Relaxed structures from a DFT study of Hf in place of Ga at the 180° domain wall on (21-30) in wurtzite GaN

They can include metastable forms and reference structures, such as a clean host or a free molecule. Learned potentials proposed many of the starting structures, and made any amorphous part.

The defect with the wall at one place (Ga107HfN108, charge +1), relaxed in r2SCAN+rVV10:
216
Lattice="10.3488 0 0 0 8.4054 0 -0.0001 2.9988 28.1843" pbc="T T T"
N 2.781 0.243 0.389
N 7.955 0.243 0.389
Ga 4.755 0.259 0.396
Ga 9.929 0.259 0.395
N 0.193 2.028 0.739
Ga 2.168 2.011 0.741
N 5.367 2.029 0.74
Ga 7.342 2.011 0.74
N 2.777 5.657 1.44
Ga 4.755 5.661 1.448
N 7.95 5.657 1.439
Ga 9.93 5.661 1.446
Ga 2.147 7.441 1.742
Ga 7.321 7.441 1.742
N 0.209 7.45 1.754
N 5.383 7.45 1.757
Ga 4.733 2.649 2.443
Ga 9.907 2.649 2.439
N 2.792 2.65 2.452
N 7.966 2.65 2.451
N 0.206 4.44 2.795
Ga 2.148 4.446 2.786
N 5.38 4.44 2.801
Ga 7.322 4.446 2.785
N 2.788 8.052 3.485
Ga 4.734 8.055 3.487
N 7.962 8.051 3.484
Ga 9.908 8.054 3.483
N 0.201 1.446 3.829
Ga 2.149 1.443 3.829
N 5.375 1.447 3.835
Ga 7.323 1.443 3.828
N 2.789 5.047 4.527
Ga 4.735 5.047 4.526
N 7.962 5.046 4.526
Ga 9.909 5.047 4.517
N 0.202 6.847 4.865
Ga 2.151 6.848 4.86
N 5.375 6.848 4.871
Ga 7.325 6.848 4.859
N 2.789 2.046 5.566
Ga 4.737 2.046 5.56
N 7.963 2.046 5.565
Ga 9.911 2.045 5.551
N 0.203 3.844 5.899
Ga 2.151 3.846 5.901
N 5.375 3.846 5.916
Ga 7.322 3.846 5.899
N 2.789 7.449 6.603
Ga 4.737 7.448 6.596
N 7.963 7.449 6.601
Ga 9.911 7.448 6.588
N 0.202 0.841 6.942
Ga 2.15 0.843 6.939
Ga 7.323 0.843 6.938
N 5.375 0.843 6.954
N 2.79 4.448 7.645
Ga 4.739 4.448 7.64
N 7.961 4.447 7.642
Ga 9.91 4.448 7.613
N 0.201 6.243 7.978
Ga 2.149 6.247 7.972
N 5.374 6.25 7.992
Ga 7.32 6.247 7.971
N 2.787 1.442 8.684
Ga 4.735 1.446 8.674
N 7.962 1.442 8.681
Ga 9.909 1.444 8.656
N 0.204 3.245 8.999
Ga 2.15 3.241 9.007
N 5.37 3.244 9.038
Ga 7.315 3.24 9.006
Ga 4.736 6.848 9.718
Ga 9.908 6.84 9.698
N 2.793 6.851 9.718
N 7.966 6.852 9.715
N 0.21 8.629 10.039
Ga 2.152 8.642 10.058
N 5.373 8.646 10.072
Ga 7.313 8.643 10.053
Ga 9.896 3.876 10.692
N 2.797 3.847 10.764
Ga 4.744 3.854 10.769
N 7.967 3.851 10.75
N 0.19 5.644 11.082
Ga 2.174 5.639 11.063
N 5.359 5.641 11.086
Ga 7.337 5.64 11.06
Ga 9.911 9.246 11.718
N 2.779 9.261 11.785
Ga 4.766 9.281 11.779
N 7.949 9.259 11.77
N 0.176 2.624 12.028
Ga 2.188 2.622 12.089
Ga 7.351 2.63 12.1
N 5.384 2.65 12.145
N 2.236 6.248 12.919
Ga 0.265 6.322 12.898
Ga 5.429 6.267 12.917
N 7.404 6.26 12.911
Ga 2.852 8.02 13.277
N 4.821 8.036 13.275
Ga 8.014 8.03 13.27
N 9.998 8.076 13.27
Hf 0.164 3.249 13.956
N 7.516 3.248 13.96
N 2.227 3.252 13.972
Ga 5.466 3.255 13.98
N 4.825 5.041 14.291
Ga 2.888 5.062 14.286
Ga 8.005 5.093 14.294
N 9.964 5.168 14.311
Ga 0.289 8.6 15.013
N 2.228 8.65 14.993
Ga 5.452 8.641 14.987
N 7.394 8.638 14.991
N 4.829 2.046 15.333
Ga 2.887 2.031 15.354
Ga 8.005 2.013 15.378
N 9.964 1.965 15.429
N 2.236 5.645 16.024
N 7.396 5.648 16.037
Ga 5.45 5.651 16.046
Ga 0.294 5.675 16.083
Ga 2.873 7.447 16.394
Ga 8.036 7.445 16.397
N 9.986 7.446 16.407
N 4.816 7.451 16.378
Ga 0.29 2.629 17.145
N 2.233 2.639 17.072
Ga 5.45 2.645 17.093
N 7.396 2.642 17.086
Ga 2.868 4.445 17.428
N 4.814 4.445 17.416
Ga 8.037 4.444 17.428
N 9.991 4.436 17.415
Ga 0.28 8.05 18.144
N 2.227 8.047 18.113
Ga 5.453 8.046 18.123
N 7.401 8.048 18.115
Ga 2.869 9.844 18.477
N 4.814 9.846 18.46
Ga 8.036 9.845 18.483
N 9.985 9.842 18.493
N 2.225 5.044 19.148
N 7.402 5.044 19.149
Ga 0.277 5.044 19.17
Ga 5.452 5.045 19.162
Ga 2.865 6.844 19.509
N 4.813 6.845 19.496
Ga 8.037 6.844 19.511
N 9.986 6.841 19.504
Ga 0.278 10.447 20.226
N 2.226 10.448 20.195
Ga 5.45 10.448 20.206
N 7.397 10.448 20.199
Ga 2.865 3.844 20.545
N 4.812 3.844 20.534
Ga 8.037 3.844 20.547
N 9.986 3.843 20.54
Ga 0.276 7.444 21.246
N 2.224 7.446 21.23
Ga 5.45 7.446 21.239
N 7.398 7.446 21.231
Ga 2.864 9.245 21.588
N 4.811 9.246 21.578
Ga 8.036 9.245 21.591
N 9.985 9.242 21.589
Ga 0.276 4.444 22.281
N 2.224 4.445 22.267
Ga 5.449 4.444 22.276
N 7.398 4.445 22.268
Ga 2.863 6.244 22.622
N 4.811 6.244 22.614
Ga 8.037 6.244 22.623
N 9.985 6.243 22.618
Ga 0.274 9.846 23.326
N 2.224 9.847 23.312
Ga 5.448 9.847 23.32
N 7.397 9.847 23.314
Ga 2.865 3.243 23.655
N 4.811 3.244 23.652
Ga 8.039 3.243 23.656
N 9.986 3.243 23.654
N 2.224 6.843 24.347
N 7.398 6.843 24.347
Ga 0.276 6.846 24.353
Ga 5.451 6.847 24.351
Ga 2.866 8.64 24.695
N 4.812 8.643 24.696
Ga 8.04 8.64 24.696
N 9.986 8.643 24.7
Ga 0.277 3.844 25.395
N 2.219 3.849 25.381
Ga 5.451 3.844 25.393
N 7.393 3.849 25.381
Ga 2.866 5.641 25.738
N 4.807 5.639 25.729
Ga 8.04 5.641 25.738
N 9.982 5.639 25.73
N 2.216 9.245 26.424
N 7.39 9.245 26.425
Ga 0.278 9.254 26.439
Ga 5.452 9.254 26.438
Ga 2.844 11.035 26.732
N 4.823 11.039 26.741
Ga 8.018 11.034 26.732
N 9.997 11.038 26.741
Ga 0.257 6.278 27.439
N 2.232 6.261 27.44
Ga 5.43 6.278 27.439
N 7.406 6.261 27.441
Ga 2.844 8.031 27.785
N 4.819 8.047 27.792
Ga 8.018 8.03 27.784
N 9.992 8.046 27.791

The defect with the wall at one place (Ga107HfN108, charge +1), relaxed in r2SCAN+rVV10:
216
Lattice="10.3488 0 0 0 8.4054 0 -0.0001 2.9988 28.1843" pbc="T T T"
N 2.782 0.243 0.39
N 7.956 0.243 0.389
Ga 4.756 0.259 0.396
Ga 9.93 0.259 0.395
N 0.194 2.028 0.739
Ga 2.169 2.011 0.741
N 5.368 2.029 0.741
Ga 7.343 2.011 0.74
N 2.777 5.657 1.439
Ga 4.756 5.661 1.447
N 7.951 5.657 1.438
Ga 9.93 5.661 1.444
Ga 2.148 7.442 1.742
Ga 7.321 7.441 1.742
N 0.209 7.449 1.755
N 5.383 7.45 1.757
Ga 4.733 2.649 2.443
Ga 9.908 2.649 2.439
N 2.792 2.651 2.452
N 7.966 2.651 2.451
N 0.207 4.44 2.793
Ga 2.149 4.447 2.785
N 5.38 4.441 2.799
Ga 7.322 4.446 2.784
N 2.788 8.052 3.485
Ga 4.734 8.055 3.487
N 7.962 8.052 3.483
Ga 9.908 8.054 3.483
N 0.201 1.446 3.829
Ga 2.149 1.443 3.829
N 5.375 1.447 3.835
Ga 7.322 1.443 3.828
N 2.788 5.048 4.526
Ga 4.734 5.048 4.524
N 7.962 5.048 4.524
Ga 9.908 5.048 4.515
N 0.201 6.847 4.866
Ga 2.151 6.849 4.861
N 5.375 6.848 4.871
Ga 7.324 6.849 4.859
N 2.788 2.046 5.566
Ga 4.736 2.046 5.559
N 7.962 2.047 5.564
Ga 9.91 2.045 5.551
N 0.202 3.844 5.896
Ga 2.15 3.847 5.898
N 5.374 3.846 5.912
Ga 7.321 3.847 5.896
N 2.787 7.45 6.604
N 7.962 7.45 6.601
Ga 9.91 7.45 6.588
Ga 4.736 7.45 6.596
N 0.201 0.843 6.943
Ga 2.149 0.844 6.939
Ga 7.322 0.844 6.938
N 5.374 0.845 6.954
N 2.789 4.449 7.641
Ga 4.736 4.448 7.635
N 7.96 4.448 7.636
Ga 9.907 4.449 7.607
N 0.2 6.242 7.978
Ga 2.149 6.247 7.977
N 5.373 6.249 7.991
Ga 7.32 6.248 7.973
N 2.785 1.446 8.686
Ga 4.735 1.445 8.677
N 7.96 1.446 8.683
Ga 9.909 1.444 8.661
N 0.202 3.25 8.994
Ga 2.149 3.248 9.005
N 5.369 3.248 9.033
Ga 7.313 3.246 9.002
N 2.785 6.843 9.725
N 7.96 6.846 9.717
Ga 9.906 6.843 9.691
Ga 4.732 6.851 9.711
N 0.202 8.634 10.046
Ga 2.149 8.641 10.05
Ga 7.312 8.643 10.046
N 5.367 8.65 10.076
N 7.961 3.859 10.744
Ga 9.894 3.872 10.685
Ga 4.742 3.85 10.762
N 2.791 3.857 10.758
N 0.198 5.649 11.111
N 5.373 5.646 11.108
Ga 2.146 5.652 11.111
Ga 7.311 5.65 11.093
N 2.795 9.246 11.805
N 7.965 9.245 11.792
Ga 9.896 9.222 11.755
Ga 4.741 9.259 11.811
N 0.173 2.619 12.015
Ga 2.188 2.625 12.074
N 5.377 2.643 12.133
Ga 7.349 2.633 12.084
N 2.78 6.259 12.831
Ga 4.761 6.282 12.814
N 7.938 6.276 12.81
Ga 9.903 6.341 12.791
Ga 2.177 8.035 13.171
Ga 7.328 8.049 13.161
N 0.196 8.088 13.174
N 5.358 8.055 13.18
N 7.511 3.242 13.947
Hf 0.165 3.251 13.944
N 2.228 3.242 13.962
Ga 5.466 3.257 13.966
Ga 2.872 5.032 14.328
N 4.846 5.027 14.311
Ga 7.978 5.071 14.318
N 9.992 5.152 14.332
N 2.243 8.649 15.017
Ga 5.427 8.65 15.028
N 7.408 8.64 15.013
Ga 0.267 8.607 15.054
Ga 2.888 2.021 15.348
N 4.825 2.052 15.329
Ga 8.005 2.007 15.37
N 9.962 1.972 15.428
N 2.232 5.645 16.035
Ga 5.451 5.648 16.041
N 7.394 5.651 16.04
Ga 0.294 5.672 16.081
Ga 2.873 7.446 16.39
N 4.811 7.442 16.384
Ga 8.036 7.447 16.391
N 9.981 7.438 16.416
Ga 0.292 2.632 17.145
N 2.235 2.639 17.069
Ga 5.451 2.649 17.092
N 7.397 2.644 17.081
Ga 2.871 4.441 17.436
N 4.815 4.447 17.419
Ga 8.04 4.441 17.431
N 9.992 4.437 17.42
N 2.228 8.043 18.115
Ga 5.455 8.045 18.129
N 7.402 8.046 18.116
Ga 0.282 8.049 18.151
Ga 2.869 9.842 18.475
N 4.815 9.846 18.457
Ga 8.036 9.845 18.479
N 9.986 9.842 18.492
Ga 0.278 5.043 19.173
N 2.226 5.043 19.152
Ga 5.454 5.045 19.164
N 7.403 5.044 19.15
Ga 2.866 6.843 19.511
N 4.814 6.844 19.499
Ga 8.039 6.845 19.512
N 9.987 6.84 19.508
Ga 0.279 10.447 20.227
N 2.227 10.447 20.194
Ga 5.451 10.447 20.204
N 7.399 10.448 20.197
Ga 2.866 3.842 20.548
N 4.814 3.843 20.535
Ga 8.038 3.843 20.548
N 9.987 3.842 20.542
Ga 0.277 7.444 21.249
N 2.226 7.445 21.232
Ga 5.452 7.445 21.242
N 7.4 7.445 21.233
Ga 2.865 9.245 21.588
N 4.813 9.245 21.578
Ga 8.037 9.245 21.59
N 9.986 9.242 21.589
Ga 0.277 4.444 22.283
N 2.225 4.444 22.269
Ga 5.451 4.443 22.278
N 7.399 4.444 22.269
Ga 2.865 6.243 22.624
N 4.812 6.243 22.616
Ga 8.038 6.243 22.625
N 9.986 6.242 22.62
Ga 0.276 9.846 23.327
N 2.225 9.847 23.312
Ga 5.449 9.847 23.32
N 7.399 9.847 23.313
Ga 2.866 3.242 23.657
N 4.812 3.243 23.653
Ga 8.04 3.242 23.656
N 9.987 3.242 23.656
N 2.225 6.843 24.348
N 7.399 6.843 24.348
Ga 0.278 6.846 24.355
Ga 5.452 6.846 24.352
Ga 2.867 8.64 24.695
N 4.813 8.643 24.696
Ga 8.041 8.64 24.696
N 9.987 8.642 24.7
Ga 0.278 3.843 25.396
N 2.22 3.849 25.382
Ga 5.452 3.843 25.394
N 7.394 3.849 25.382
Ga 2.868 5.64 25.739
N 4.808 5.639 25.729
Ga 8.041 5.64 25.739
N 9.983 5.638 25.731
N 2.217 9.245 26.425
N 7.391 9.245 26.424
Ga 0.279 9.253 26.44
Ga 5.453 9.254 26.438
Ga 2.845 11.034 26.733
N 4.824 11.039 26.741
Ga 8.019 11.034 26.733
N 9.998 11.038 26.742
Ga 0.258 6.278 27.44
N 2.233 6.261 27.441
Ga 5.432 6.278 27.44
N 7.407 6.261 27.441
Ga 2.845 8.031 27.785
N 4.82 8.046 27.791
Ga 8.018 8.03 27.784
N 9.993 8.046 27.79

The defect with the wall at one place (Ga107HfN108, charge +1), relaxed in r2SCAN+rVV10:
216
Lattice="10.3488 0 0 0 8.4054 0 -0.0001 2.9988 28.1843" pbc="T T T"
N 2.785 0.243 0.392
N 7.958 0.243 0.392
Ga 4.759 0.259 0.398
Ga 9.933 0.259 0.398
N 0.197 2.028 0.741
Ga 2.172 2.011 0.742
N 5.37 2.029 0.742
Ga 7.346 2.011 0.742
N 2.78 5.657 1.441
Ga 4.759 5.661 1.45
N 7.954 5.657 1.441
Ga 9.933 5.661 1.448
Ga 2.15 7.441 1.744
Ga 7.324 7.441 1.745
N 0.212 7.449 1.758
N 5.386 7.45 1.76
Ga 4.736 2.649 2.444
Ga 9.91 2.649 2.442
N 2.795 2.65 2.453
N 7.969 2.651 2.453
N 0.209 4.44 2.797
Ga 2.151 4.446 2.787
N 5.383 4.44 2.802
Ga 7.325 4.446 2.787
N 2.79 8.051 3.487
Ga 4.736 8.054 3.489
N 7.964 8.051 3.487
Ga 9.911 8.054 3.486
N 0.204 1.446 3.832
Ga 2.151 1.443 3.83
N 5.378 1.447 3.836
Ga 7.325 1.443 3.83
N 2.791 5.047 4.527
Ga 4.737 5.048 4.527
N 7.965 5.047 4.529
Ga 9.911 5.048 4.519
N 0.204 6.847 4.87
Ga 2.153 6.848 4.863
N 5.378 6.848 4.874
Ga 7.327 6.848 4.864
N 2.791 2.046 5.567
Ga 4.739 2.046 5.56
N 7.965 2.047 5.567
Ga 9.913 2.045 5.553
N 0.204 3.844 5.902
Ga 2.153 3.846 5.9
N 5.377 3.846 5.915
Ga 7.324 3.846 5.902
N 2.79 7.449 6.606
Ga 4.738 7.449 6.598
N 7.964 7.449 6.606
Ga 9.913 7.448 6.593
N 0.203 0.842 6.944
Ga 2.151 0.843 6.939
Ga 7.324 0.844 6.94
N 5.377 0.844 6.954
N 2.791 4.448 7.641
Ga 4.738 4.448 7.636
N 7.963 4.448 7.645
Ga 9.91 4.448 7.614
N 0.203 6.242 7.984
Ga 2.152 6.246 7.979
N 5.375 6.248 7.995
Ga 7.323 6.248 7.979
N 2.787 1.446 8.684
Ga 4.736 1.445 8.675
N 7.964 1.446 8.684
Ga 9.912 1.442 8.661
N 0.202 3.247 9.002
Ga 2.152 3.248 9.009
N 5.375 3.245 9.033
Ga 7.32 3.244 9.013
N 2.787 6.845 9.726
Ga 4.737 6.849 9.718
N 7.963 6.847 9.726
Ga 9.911 6.84 9.701
N 0.203 8.635 10.046
Ga 2.151 8.644 10.049
Ga 7.318 8.647 10.049
N 5.374 8.652 10.071
Ga 4.741 3.857 10.749
Ga 9.901 3.864 10.696
N 7.956 3.845 10.764
N 2.793 3.855 10.753
N 0.195 5.648 11.121
Ga 2.146 5.648 11.101
Ga 7.317 5.648 11.097
N 5.374 5.651 11.117
N 2.8 9.248 11.794
Ga 4.742 9.243 11.801
Ga 9.902 9.222 11.753
N 7.961 9.257 11.797
N 0.226 2.614 12.038
Ga 2.184 2.634 12.103
Ga 7.298 2.639 12.129
N 5.36 2.648 12.161
N 7.964 6.248 12.846
N 2.797 6.257 12.843
Ga 4.738 6.261 12.848
Ga 9.899 6.31 12.835
Ga 2.174 8.05 13.155
N 5.363 8.045 13.171
Ga 7.336 8.043 13.151
N 0.188 8.081 13.166
N 2.68 3.253 13.881
Ga 4.725 3.275 13.87
N 7.96 3.261 13.868
Hf 10.022 3.265 13.885
N 5.344 5.043 14.222
Ga 2.215 5.086 14.237
Ga 7.318 5.054 14.212
N 0.204 5.169 14.253
Ga 0.273 8.604 15.043
N 2.236 8.631 15.011
N 7.414 8.643 15.001
Ga 5.428 8.663 15.012
Ga 2.838 1.998 15.385
N 4.808 2.034 15.353
Ga 8.003 1.99 15.394
N 10.016 1.968 15.447
N 7.412 5.649 16.05
Ga 0.294 5.686 16.134
N 2.261 5.654 16.078
Ga 5.43 5.658 16.079
Ga 2.885 7.446 16.39
Ga 8.037 7.435 16.378
N 9.977 7.445 16.413
N 4.819 7.453 16.378
N 2.231 2.642 17.089
Ga 5.452 2.646 17.075
N 7.401 2.648 17.075
Ga 0.299 2.635 17.154
Ga 2.88 4.438 17.439
N 4.818 4.438 17.424
Ga 8.042 4.449 17.422
N 9.99 4.432 17.428
N 2.233 8.049 18.115
N 7.408 8.047 18.108
Ga 5.463 8.051 18.127
Ga 0.286 8.056 18.151
Ga 2.878 9.842 18.485
Ga 8.04 9.842 18.481
N 9.987 9.844 18.499
N 4.823 9.85 18.458
N 7.408 5.043 19.149
Ga 0.284 5.044 19.182
N 2.231 5.042 19.157
Ga 5.461 5.044 19.169
Ga 2.87 6.844 19.51
N 4.819 6.845 19.495
Ga 8.042 6.845 19.507
N 9.992 6.842 19.506
Ga 0.284 10.447 20.231
N 2.232 10.448 20.2
Ga 5.456 10.449 20.205
N 7.403 10.449 20.196
N 4.818 3.844 20.538
Ga 8.043 3.844 20.548
N 9.991 3.842 20.546
Ga 2.87 3.844 20.552
Ga 0.282 7.445 21.249
N 2.23 7.445 21.232
Ga 5.456 7.446 21.24
N 7.404 7.446 21.229
Ga 2.87 9.244 21.592
N 4.817 9.246 21.578
Ga 8.041 9.245 21.59
N 9.99 9.242 21.592
Ga 0.281 4.444 22.286
N 2.229 4.444 22.273
Ga 5.455 4.444 22.28
N 7.403 4.444 22.27
Ga 2.869 6.244 22.625
N 4.817 6.244 22.615
Ga 8.042 6.244 22.623
N 9.99 6.242 22.621
Ga 0.279 9.846 23.329
N 2.229 9.847 23.315
Ga 5.453 9.847 23.321
N 7.403 9.847 23.313
Ga 2.87 3.242 23.659
N 4.816 3.243 23.655
Ga 8.044 3.242 23.657
N 9.99 3.242 23.658
N 2.229 6.843 24.349
N 7.403 6.843 24.348
Ga 0.281 6.846 24.356
Ga 5.456 6.847 24.352
Ga 2.871 8.64 24.698
N 4.817 8.643 24.697
Ga 8.044 8.64 24.697
N 9.99 8.642 24.703
Ga 0.281 3.843 25.398
N 2.224 3.849 25.384
Ga 5.456 3.843 25.396
N 7.398 3.849 25.383
Ga 2.871 5.641 25.74
N 4.812 5.639 25.73
Ga 8.045 5.641 25.74
N 9.986 5.638 25.732
N 2.22 9.245 26.427
N 7.394 9.245 26.426
Ga 0.282 9.253 26.442
Ga 5.457 9.254 26.439
Ga 2.848 11.034 26.735
N 4.827 11.039 26.743
Ga 8.022 11.034 26.735
N 10.001 11.038 26.744
Ga 0.261 6.278 27.442
N 2.236 6.261 27.442
Ga 5.435 6.278 27.441
N 7.41 6.261 27.442
Ga 2.848 8.03 27.787
N 4.823 8.047 27.793
Ga 8.022 8.03 27.786
N 9.996 8.046 27.793

The defect with the wall at one place (Ga107HfN108, charge +1), relaxed in r2SCAN+rVV10:
216
Lattice="10.3488 0 0 0 8.4054 0 -0.0001 2.9988 28.1843" pbc="T T T"
N 2.785 0.243 0.392
N 7.958 0.243 0.391
Ga 4.759 0.259 0.398
Ga 9.933 0.259 0.397
N 0.196 2.029 0.741
Ga 2.172 2.011 0.743
N 5.371 2.029 0.743
Ga 7.346 2.011 0.742
N 2.78 5.656 1.442
N 7.954 5.656 1.441
Ga 9.933 5.661 1.448
Ga 4.759 5.661 1.45
Ga 2.15 7.441 1.744
Ga 7.324 7.441 1.744
N 0.212 7.449 1.758
N 5.386 7.45 1.76
Ga 4.736 2.649 2.445
Ga 9.91 2.648 2.442
N 2.795 2.65 2.454
N 7.969 2.65 2.454
N 0.208 4.44 2.799
Ga 2.151 4.446 2.788
N 5.383 4.44 2.803
Ga 7.325 4.446 2.788
N 2.79 8.051 3.487
Ga 4.736 8.054 3.489
N 7.964 8.051 3.487
Ga 9.91 8.054 3.486
N 0.203 1.446 3.833
Ga 2.151 1.442 3.831
N 5.377 1.446 3.837
Ga 7.325 1.442 3.831
N 2.79 5.046 4.529
Ga 4.737 5.047 4.527
N 7.964 5.046 4.529
Ga 9.91 5.047 4.521
N 0.203 6.847 4.87
Ga 2.153 6.848 4.863
N 5.377 6.848 4.873
Ga 7.326 6.848 4.863
N 2.79 2.046 5.568
Ga 4.738 2.045 5.561
N 7.964 2.046 5.568
Ga 9.912 2.044 5.555
N 0.203 3.844 5.905
Ga 2.152 3.846 5.902
N 5.376 3.845 5.916
Ga 7.324 3.846 5.903
N 2.789 7.449 6.606
Ga 4.737 7.449 6.598
N 7.963 7.449 6.606
Ga 9.912 7.448 6.592
N 0.202 0.842 6.948
Ga 2.151 0.843 6.941
Ga 7.323 0.843 6.942
N 5.375 0.844 6.955
N 2.789 4.447 7.644
Ga 4.737 4.447 7.637
N 7.962 4.447 7.646
Ga 9.909 4.448 7.619
N 0.202 6.243 7.984
Ga 2.151 6.246 7.978
N 5.374 6.247 7.993
Ga 7.321 6.247 7.978
N 2.786 1.445 8.686
Ga 4.735 1.445 8.676
N 7.962 1.445 8.686
Ga 9.909 1.443 8.664
N 0.201 3.246 9.009
Ga 2.151 3.246 9.014
N 5.373 3.246 9.034
Ga 7.319 3.244 9.014
N 2.785 6.846 9.724
Ga 4.735 6.847 9.714
N 7.961 6.847 9.723
Ga 9.908 6.842 9.699
N 0.201 8.637 10.053
Ga 2.151 8.645 10.056
N 5.372 8.648 10.073
Ga 7.318 8.645 10.055
Ga 9.902 3.863 10.704
N 7.956 3.846 10.768
N 2.787 3.855 10.759
Ga 4.735 3.854 10.753
N 0.194 5.651 11.113
Ga 2.146 5.653 11.1
N 5.372 5.652 11.114
Ga 7.316 5.652 11.096
N 2.788 9.239 11.802
Ga 4.735 9.242 11.796
N 7.955 9.249 11.804
Ga 9.899 9.224 11.757
N 0.223 2.624 12.069
Ga 2.188 2.634 12.113
Ga 7.28 2.633 12.114
N 5.346 2.647 12.159
N 2.789 6.264 12.839
Ga 4.734 6.256 12.841
N 7.961 6.253 12.842
Ga 9.902 6.296 12.824
N 5.379 8.048 13.194
N 0.201 8.076 13.188
Ga 2.148 8.057 13.197
Ga 7.316 8.05 13.197
N 2.746 3.245 13.895
N 7.907 3.242 13.89
Ga 4.718 3.252 13.903
Hf 9.945 3.252 13.904
N 5.328 5.045 14.216
N 0.21 5.141 14.232
Ga 2.222 5.077 14.222
Ga 7.297 5.063 14.198
Ga 9.932 8.631 14.93
N 2.781 8.651 14.913
Ga 4.758 8.669 14.909
N 7.956 8.657 14.91
N 0.217 1.985 15.344
Ga 2.223 2.012 15.303
N 5.337 2.047 15.27
Ga 7.302 2.003 15.278
N 7.406 5.638 16.041
N 2.256 5.647 16.064
Ga 0.296 5.689 16.111
Ga 5.428 5.661 16.07
Ga 2.863 7.421 16.424
N 4.833 7.437 16.404
Ga 8.011 7.407 16.416
N 9.99 7.43 16.426
N 7.414 2.646 17.095
N 2.263 2.654 17.119
Ga 5.43 2.657 17.129
Ga 0.297 2.648 17.184
Ga 2.886 4.442 17.435
N 4.817 4.449 17.425
Ga 8.044 4.433 17.411
N 9.991 4.438 17.415
Ga 5.463 8.05 18.124
Ga 0.286 8.055 18.137
N 2.228 8.054 18.12
N 7.403 8.05 18.116
Ga 2.881 9.843 18.485
N 4.819 9.841 18.471
Ga 8.042 9.847 18.467
N 9.986 9.839 18.49
N 7.413 5.044 19.142
N 2.231 5.048 19.154
Ga 0.285 5.05 19.175
Ga 5.466 5.051 19.17
Ga 2.872 6.845 19.516
N 4.82 6.848 19.5
Ga 8.046 6.843 19.511
N 9.994 6.846 19.503
Ga 0.285 10.446 20.228
N 2.232 10.448 20.201
Ga 5.462 10.449 20.213
N 7.407 10.447 20.193
Ga 2.871 3.845 20.548
N 4.82 3.845 20.535
Ga 8.043 3.843 20.542
N 9.993 3.843 20.538
Ga 0.283 7.445 21.247
N 2.231 7.448 21.234
Ga 5.457 7.447 21.242
N 7.405 7.446 21.23
Ga 2.871 9.247 21.593
N 4.818 9.246 21.582
Ga 8.043 9.246 21.588
N 9.991 9.243 21.589
Ga 0.282 4.445 22.282
N 2.23 4.445 22.27
Ga 5.456 4.444 22.279
N 7.405 4.444 22.266
Ga 2.87 6.244 22.625
N 4.818 6.244 22.616
Ga 8.043 6.244 22.623
N 9.991 6.243 22.619
Ga 0.28 9.846 23.328
N 2.23 9.848 23.317
Ga 5.455 9.847 23.323
N 7.404 9.847 23.313
Ga 2.871 3.243 23.658
N 4.817 3.244 23.654
Ga 8.045 3.243 23.655
N 9.991 3.243 23.655
N 2.23 6.843 24.349
N 7.404 6.843 24.348
Ga 0.282 6.846 24.355
Ga 5.456 6.847 24.353
Ga 2.872 8.64 24.698
N 4.817 8.644 24.699
Ga 8.045 8.64 24.696
N 9.991 8.643 24.701
Ga 0.282 3.844 25.396
N 2.224 3.85 25.384
Ga 5.456 3.844 25.396
N 7.399 3.849 25.381
Ga 2.872 5.641 25.741
N 4.813 5.64 25.731
Ga 8.046 5.641 25.739
N 9.987 5.639 25.731
N 2.221 9.245 26.427
N 7.395 9.245 26.426
Ga 0.283 9.254 26.441
Ga 5.457 9.254 26.44
Ga 2.848 11.035 26.735
N 4.828 11.039 26.743
Ga 8.022 11.034 26.733
N 10.002 11.039 26.743
Ga 0.261 6.278 27.441
N 2.237 6.261 27.443
Ga 5.435 6.278 27.442
N 7.411 6.26 27.442
Ga 2.848 8.03 27.787
N 4.823 8.047 27.794
Ga 8.022 8.03 27.786
N 9.997 8.046 27.793
